Relaxed surfaces of OC49 (R3m)

Miller indices refer to the conventional cell with roughly a = 12.5 Å, c = 6.2 Å. A slab's termination, or an adsorbate's site, needn't be the most stable one. Unless it was free, the lattice is the bulk crystal's, which may come from another functional.

A (02-21) slab (147 C and 3 O atoms), relaxed in r2SCAN with the first 50 atoms held:
150
Lattice="8.3747 0 0 -1.0868 8.3039 0 0 0 24.7259" pbc="T T F"
C 3.12 1.655 10.623
C 1.236 3.309 10.623
C 7.722 4.977 10.616
C 3.933 8.302 10.616
C 5.833 6.646 10.725
C 3.507 0.176 10.822
C 1.587 1.809 10.807
C -0.281 3.5 10.822
C 6.206 5.166 10.81
C 4.317 6.824 10.81
C 7.285 0.706 11.438
C 5.425 2.365 11.437
C 3.534 4.027 11.433
C 1.641 5.686 11.437
C -0.245 7.315 11.438
C 5.781 0.876 11.636
C 3.894 2.545 11.649
C 2.018 4.191 11.649
C 0.119 5.846 11.636
C 6.604 7.525 11.676
C 1.097 1.25 12.07
C 7.73 3.063 12.254
C 5.828 4.734 12.256
C 3.937 6.393 12.256
C 2.033 8.062 12.254
C 8.087 1.563 12.434
C 4.306 4.906 12.444
C 0.501 8.222 12.434
C 6.21 3.249 12.462
C 2.415 6.579 12.462
C 5.425 0.458 13.078
C 3.64 2.136 13.099
C 1.645 3.887 13.099
C -0.25 5.438 13.078
C 6.234 7.103 13.1
C 3.894 0.641 13.288
C 0.13 3.944 13.288
C 6.602 5.614 13.293
C 4.71 7.275 13.293
O 2.157 2.458 13.474
C 7.73 1.162 13.89
C 5.849 2.83 13.906
C 3.942 4.492 13.867
C 2.047 6.167 13.906
C 0.149 7.816 13.89
C 6.21 1.34 14.105
C 4.343 3.006 14.11
C 2.417 4.696 14.11
C 0.522 6.332 14.105
C 7.007 7.984 14.109
C 4.725 1.57 6.686
C 2.818 3.211 6.678
C 0.944 4.889 6.686
C 7.464 6.558 6.739
C 5.534 8.252 6.739
C 5.25 0.246 6.866
C 7.602 1.034 6.875
C 3.345 1.89 6.857
C 5.688 2.647 6.905
C 1.44 3.562 6.857
C -0.437 5.237 6.866
C 1.887 5.984 6.905
C 6.048 6.891 6.935
C 0.038 7.672 6.875
C 3.759 4.283 6.951
C 0.578 0.658 7.153
C 7.053 2.305 7.183
C 5.125 3.91 7.207
C 3.212 5.589 7.207
C 1.37 7.293 7.183
C 5.352 6.098 7.794
C 2.779 1.25 8.097
C 0.879 2.918 8.097
C 7.355 4.58 8.089
C 3.586 7.887 8.089
C 1.266 1.442 8.235
C 5.842 4.747 8.22
C 3.948 6.408 8.22
C 7.743 3.107 8.253
C 2.076 8.081 8.253
C 6.914 0.263 9.09
C 5.015 1.874 9.122
C 3.113 3.547 9.119
C 1.207 5.215 9.122
C -0.637 6.889 9.09
C 5.43 0.423 9.202
C 3.534 2.11 9.185
C 1.634 3.778 9.185
C -0.285 5.439 9.202
O 6.285 7.161 9.434
C 0.84 0.957 9.719
C 7.332 2.635 9.743
C 5.438 4.309 9.734
C 3.567 5.951 9.734
C 1.661 7.612 9.743
C 7.7 1.149 9.97
C 5.816 2.812 9.953
C 3.923 4.47 9.954
C 2.034 6.131 9.953
C 0.14 7.784 9.97
C 6.21 5.156 14.739
C 4.306 6.826 14.739
C 3.512 0.209 14.778
C -0.249 3.51 14.778
C 4.686 5.34 14.932
C 1.996 0.37 15.038
C 0.108 2.027 15.038
C 6.594 3.677 14.953
C 2.791 7.015 14.953
C 1.574 1.794 15.195
C 5.793 0.883 15.535
C 3.914 2.551 15.517
C 2.022 4.212 15.517
C 0.124 5.859 15.535
C 4.332 1.128 15.611
C 2.422 2.76 15.639
C 0.556 4.442 15.611
C 6.588 7.506 15.57
C 6.958 6.009 15.757
C 5.055 7.679 15.757
C 6.179 3.207 16.419
C 4.274 4.869 16.382
C 2.378 6.543 16.419
C 8.036 1.54 16.512
C 0.484 8.168 16.512
C 0.067 0.076 16.644
C 6.538 1.741 16.621
C 4.662 3.403 16.603
C 2.77 5.064 16.603
C 0.878 6.709 16.621
C 6.644 5.446 17.261
C 4.538 7.294 17.261
C 6.933 4.029 17.399
O 4.968 5.661 17.379
C 3.095 7.397 17.399
C 2.243 0.658 17.611
C 0.361 2.31 17.611
C 3.604 0.307 17.825
C 5.964 1.107 17.848
C 4.053 2.726 17.821
C -0.163 3.614 17.825
C 2.177 4.372 17.821
C 0.324 6.058 17.848
C 1.695 1.932 17.947
C 6.814 7.763 17.885
C 4.564 1.41 17.99
C 2.674 3.047 18.041
C 0.806 4.708 17.99
C 7.332 6.44 18.058
C 5.434 8.105 18.058

A (21-31) slab (147 C and 3 O atoms), relaxed in r2SCAN with the first 60 atoms held:
150
Lattice="7.5599 0 0 1.2039 10.9827 0 0 0 23.1957" pbc="T T F"
C 6.351 3.463 9.635
C 7.562 1.468 9.808
C 4.942 5.975 9.773
C 3.718 8.1 9.791
C 2.46 10.275 9.794
C 6.677 8.321 9.949
C 2.928 1.742 9.968
C 1.651 3.937 9.967
C 7.925 6.126 9.965
C 5.391 10.521 9.972
C 5.435 0.283 10.499
C 4.188 2.478 10.476
C 2.902 4.669 10.479
C 1.632 6.866 10.481
C 7.922 9.064 10.479
C 7.117 2.697 10.622
C 4.553 7.141 10.645
C 0.835 0.507 10.652
C 3.298 9.313 10.652
O 5.763 5.145 10.812
C 5.844 7.858 11.141
C 2.079 1.26 11.169
C 0.799 3.458 11.158
C 7.152 5.733 11.223
C 4.554 10.037 11.177
C 5.016 1.508 11.343
C 3.755 3.712 11.333
C 2.469 5.885 11.33
C 1.211 8.102 11.343
C 7.488 10.291 11.348
C 6.271 2.25 11.843
C 3.704 6.619 11.843
C 7.544 0.048 11.856
C 4.942 4.454 11.948
C 2.471 8.832 11.86
C 2.926 0.288 12.04
C 1.645 2.497 12.023
C 7.925 4.686 12.024
C 6.686 6.908 12.045
C 5.4 9.044 12.016
C 4.177 1.032 12.541
C 2.906 3.228 12.543
C 1.632 5.424 12.542
C 6.641 9.808 12.547
C 7.931 7.638 12.555
C 7.109 1.284 12.711
C 5.847 3.483 12.705
C 4.553 5.673 12.744
C 3.323 7.842 12.698
C 2.038 10.06 12.726
C 4.633 8.379 13.074
C 0.797 2.034 13.23
C 7.099 4.209 13.233
C 5.844 6.385 13.247
C 3.224 10.892 13.211
C 5.004 0.06 13.403
C 3.756 2.255 13.387
C 2.47 4.456 13.41
C 1.211 6.659 13.407
C 7.494 8.853 13.405
C 1.959 1.367 6.686
C 0.632 3.898 6.818
C 7.43 5.213 6.798
C 5.696 8.341 6.755
C 4.925 9.655 6.751
C 3.112 1.875 7.124
C 1.947 4.174 7.171
C 0.702 6.23 7.174
C 6.981 8.557 7.165
C 5.763 10.654 7.172
C 6.078 2.68 7.31
C 7.537 2.724 7.315
C 5.343 3.927 7.345
O 1.248 10.965 7.316
C 3.508 7.14 7.399
C 2.797 8.331 7.405
C 1.225 0.645 7.724
C 6.256 5.052 7.701
C 4.955 7.408 7.67
C 3.757 9.463 7.693
C 4.156 0.955 7.849
C 2.891 3.214 7.828
C 7.891 7.546 7.849
C 6.831 9.873 7.834
C 1.745 5.456 7.872
C 5.405 1.733 8.346
C 4.206 3.863 8.365
C 2.91 6.185 8.414
C 1.626 8.253 8.387
C 8.005 10.548 8.415
C 0.795 1.926 8.511
C 5.798 6.357 8.496
C 3.299 10.698 8.554
C 4.627 8.601 8.672
C 7.046 4.316 8.853
C 3.335 0.492 9.098
C 2.046 2.7 9.078
C 7.067 7.087 9.078
C 0.797 4.915 9.193
C 3.781 5.15 9.231
C 5.86 9.321 9.157
C 6.3 0.769 9.252
C 4.99 2.906 9.291
C 2.437 7.333 9.331
C 1.226 9.531 9.255
C 6.301 0.805 13.871
C 2.521 7.383 13.865
O 4.123 9.938 13.946
C 4.972 2.962 13.952
C 3.693 5.191 13.95
C 1.169 9.554 13.972
C 1.629 1.047 14.134
C 0.38 3.247 14.109
C 6.656 5.423 14.062
C 5.41 7.618 14.123
C 5.323 10.557 14.484
C 7.904 6.173 14.555
C 2.909 1.754 14.659
C 1.623 4.014 14.656
C 6.663 8.377 14.699
C 2.002 8.487 14.719
C 5.848 1.966 14.805
C 4.49 4.175 14.814
C 3.283 6.421 14.789
C 8.258 10.814 14.818
C 7.076 2.763 15.34
C 5.685 4.863 15.33
C 0.742 0.471 15.404
C 4.546 7.128 15.357
C 3.69 0.68 15.476
C 1.197 5.274 15.487
C 6.089 9.61 15.467
C 2.516 3.05 15.584
C 7.555 7.371 15.583
C 5.163 0.965 15.782
C 7.061 10.738 15.794
C 2.256 6.25 15.87
C 1.505 7.704 15.915
C 3.719 3.755 16.02
C 6.711 4.065 16.02
C 5.512 6.156 16.025
C 2.627 8.87 16.041
C 0.494 1.834 16.079
C 4.059 8.352 16.13
C 2.774 10.42 16.164
C 4.871 9.406 16.339
C 4.098 10.676 16.346
C 7.571 5.064 16.424
C 6.798 6.387 16.449
C 1.606 2.373 16.499

A (11-20) slab (196 C and 4 O atoms), relaxed in r2SCAN:
200
Lattice="6.2409 0 0 -2.0803 14.5362 0 0 0 25.6087" pbc="T T F"
O 6.053 0.117 6.597
C -0.023 4.333 6.628
C 4.798 4.555 6.63
C 4.214 5.892 6.601
C 4.673 0.168 6.693
C 4.042 1.401 6.652
C 2.61 1.574 6.681
C 2.008 2.854 6.67
C 0.589 3.042 6.672
C 2.872 6.23 6.879
C 5.101 6.883 7.208
C 1.998 0.606 7.613
C 0.638 5.236 7.605
C 0.461 0.722 7.726
C -0.033 2.181 7.711
C 4.688 2.261 7.702
C 4.164 3.706 7.689
C 2.653 3.754 7.671
C 2.149 5.199 7.725
C 0.073 6.581 7.731
C 2.054 13.736 7.686
C 2.72 7.675 7.77
C 1.993 9.208 7.8
C 0.545 13.806 7.776
C 0.59 9.435 7.906
C -0.054 10.763 7.937
C -1.46 10.909 7.94
C 4.13 12.224 7.915
C 2.729 12.382 7.854
C 4.176 7.599 8.109
C 2.608 10.084 8.918
C 2.089 11.562 8.92
C 0.566 11.65 8.94
C 4.685 0.018 9.019
C 6.237 0.003 9
C 2.584 1.48 9.006
C 4.139 1.478 8.995
C 0.511 2.945 8.996
C 2.075 2.945 9.002
C 0.006 4.418 8.996
C 4.688 4.472 8.976
C 0.512 7.241 9.017
C -0.038 8.633 9.009
C 4.13 10.04 8.952
C -1.51 13.113 8.961
C 0.028 13.09 8.966
C 2.568 5.797 9.118
C 4.064 5.929 9.142
C 2.055 7.203 9.079
C 4.681 8.605 9.072
C 2.628 12.335 10.241
C 0.516 0.731 10.261
C 2.075 0.73 10.262
C -0.02 2.187 10.252
C 4.668 2.2 10.254
C 2.585 3.637 10.288
C 4.148 3.657 10.274
C 0.513 5.093 10.277
C 2.054 5.067 10.316
C -0.021 6.531 10.294
C 2.583 7.974 10.306
C 0.514 9.427 10.274
C 2.058 9.414 10.258
C 0 10.877 10.278
C 4.678 10.871 10.275
C 4.174 12.336 10.255
C 0.529 13.804 10.263
C 2.083 13.802 10.256
C 4.653 6.545 10.353
C 4.15 7.989 10.368
C 0.586 11.656 11.441
C 2.59 1.451 11.544
C 4.152 1.466 11.531
C 0.488 2.887 11.516
C 2.041 2.895 11.542
C -0.007 4.358 11.527
C 4.729 4.392 11.469
C -0.01 8.73 11.548
C 2.577 10.155 11.506
C 4.125 10.172 11.545
C 2.098 11.627 11.506
C -1.562 13.061 11.528
C 0 13.067 11.54
C -2.078 14.525 11.53
C 2.601 14.53 11.534
C 2.573 5.788 11.566
C 4.139 5.792 11.585
C 0.505 7.262 11.552
C 2.064 7.252 11.558
C 4.665 8.73 11.575
C 0.528 0.701 12.804
C 2.078 0.711 12.804
C 0.008 2.148 12.804
C 4.735 2.108 12.804
C 2.289 3.621 12.804
O 4.368 3.595 12.804
C 0.477 5.101 12.804
C 2.025 5.071 12.804
C -0.031 6.542 12.804
C 4.662 6.531 12.804
C 2.596 7.976 12.804
C 4.149 7.99 12.804
C 0.58 9.392 12.804
C 2.091 9.425 12.804
O 0.234 10.88 12.804
C 4.377 10.903 12.804
C 4.129 12.348 12.804
C 2.578 12.372 12.804
C 0.518 13.796 12.804
C 2.067 13.813 12.804
C 2.573 5.788 14.043
C 4.139 5.792 14.023
C 4.665 8.73 14.033
C 2.59 1.451 14.065
C 4.152 1.466 14.078
C 0.488 2.887 14.092
C 2.041 2.895 14.067
C -0.007 4.358 14.082
C 4.729 4.392 14.14
C 0.505 7.262 14.057
C 2.064 7.252 14.051
C -0.01 8.73 14.061
C 2.577 10.155 14.103
C 4.125 10.172 14.063
C 2.098 11.627 14.103
C -1.562 13.061 14.081
C 0 13.067 14.069
C -2.078 14.525 14.079
C 2.601 14.53 14.074
C 0.586 11.656 14.168
C 4.15 7.989 15.24
C 0.516 0.731 15.348
C 2.075 0.73 15.347
C 2.585 3.637 15.321
C 4.148 3.657 15.335
C 0.513 5.093 15.331
C 2.054 5.067 15.292
C -0.021 6.531 15.315
C 4.653 6.545 15.256
C 2.583 7.974 15.303
C 0.514 9.427 15.334
C 0 10.877 15.331
C 4.678 10.871 15.334
C 0.529 13.804 15.345
C -0.02 2.187 15.357
C 4.668 2.2 15.354
C 2.058 9.414 15.351
C 2.628 12.335 15.367
C 4.174 12.336 15.354
C 2.083 13.802 15.353
C 2.568 5.797 16.49
C 4.064 5.929 16.466
C 2.055 7.203 16.53
C 4.681 8.605 16.536
C 4.685 0.018 16.589
C 6.237 0.003 16.608
C 2.584 1.48 16.603
C 4.139 1.478 16.613
C 0.511 2.945 16.613
C 2.075 2.945 16.607
C 0.006 4.418 16.613
C 4.688 4.472 16.633
C 0.512 7.241 16.592
C -0.038 8.633 16.599
C -1.51 13.113 16.648
C 0.028 13.09 16.642
C 4.13 10.04 16.656
C 2.608 10.084 16.691
C 2.089 11.562 16.689
C 0.566 11.65 16.669
C 4.176 7.599 17.5
C 0.59 9.435 17.703
C -0.054 10.763 17.671
C -1.46 10.909 17.668
C 4.13 12.224 17.694
C 2.72 7.675 17.839
C 1.993 9.208 17.808
C 2.729 12.382 17.754
C 0.545 13.806 17.832
C 0.461 0.722 17.883
C -0.033 2.181 17.898
C 4.688 2.261 17.907
C 4.164 3.706 17.919
C 2.653 3.754 17.938
C 2.149 5.199 17.883
C 0.073 6.581 17.878
C 2.054 13.736 17.923
C 1.998 0.606 17.996
C 0.638 5.236 18.004
C 5.101 6.883 18.4
C 2.872 6.23 18.729
C 4.673 0.168 18.915
C 2.61 1.574 18.928
C 2.008 2.854 18.939
C 0.589 3.042 18.937
O 6.053 0.117 19.011
C 4.042 1.401 18.956
C -0.023 4.333 18.98
C 4.798 4.555 18.979
C 4.214 5.892 19.008
